Relaxed structures from a DFT study of gaseous AlMe(Me-amd); name: (N,N'-dimethylacetamidinato)(methyl)aluminium

They can include metastable forms and fragments. An ion may have rearranged or come apart. Learned potentials proposed many of the starting structures.

The neutral form of AlMe(Me-amd) (1 Al, 5 C, 12 H and 2 N atoms, doublet), relaxed in ωB97X-D3(BJ):
20
pbc="F F F"
Al 1.058 1.37 -0.488
C 0.01 2.736 -1.447
H -1.05 2.432 -1.52
H 0.387 2.896 -2.472
H 0.046 3.714 -0.937
C 0.647 -1.528 -1.871
N 0.551 -0.467 -0.897
C 0.052 -0.61 0.326
C -0.489 -1.884 0.906
N 0.128 0.533 1.002
C -0.291 0.672 2.376
H -0.343 -1.928 -2.154
H 1.273 -2.369 -1.525
H 1.111 -1.129 -2.784
H -0.583 -2.672 0.15
H 0.183 -2.239 1.704
H -1.474 -1.705 1.362
H -0.103 1.703 2.705
H 0.26 0 3.058
H -1.371 0.475 2.506

The cation of AlMe(Me-amd) (1 Al, 5 C, 12 H and 2 N atoms, charge +1, singlet), relaxed in ωB97X-D3(BJ):
20
pbc="F F F"
Al 0.113 1.297 -0.661
C 0.243 2.992 -1.524
H -0.74 3.304 -1.915
H 0.945 2.954 -2.372
H 0.588 3.77 -0.824
C 0.434 -1.594 -1.919
N 0.21 -0.527 -0.953
C -0.058 -0.709 0.349
C -0.17 -2.021 1.044
N -0.208 0.478 0.962
C -0.505 0.631 2.379
H -0.452 -2.24 -2.019
H 1.303 -2.211 -1.641
H 0.638 -1.145 -2.899
H -0.087 -2.866 0.351
H 0.627 -2.096 1.801
H -1.131 -2.075 1.577
H -0.544 1.701 2.62
H 0.274 0.168 3.005
H -1.479 0.187 2.635

The anion of AlMe(Me-amd) (1 Al, 5 C, 12 H and 2 N atoms, charge -1, singlet), relaxed in ωB97X-D3(BJ):
20
pbc="F F F"
Al 1.319 1.41 -0.432
C 0.016 2.648 -1.402
H -1.012 2.232 -1.419
H 0.336 2.819 -2.449
H -0.024 3.644 -0.918
C 0.661 -1.511 -1.834
N 0.477 -0.402 -0.939
C -0.043 -0.533 0.273
C -0.501 -1.847 0.861
N 0.025 0.601 0.955
C -0.33 0.699 2.344
H -0.298 -1.951 -2.179
H 1.269 -2.334 -1.405
H 1.196 -1.156 -2.73
H -0.894 -2.52 0.085
H 0.357 -2.35 1.344
H -1.277 -1.696 1.626
H -0.087 1.713 2.7
H 0.222 -0.008 2.996
H -1.413 0.54 2.524
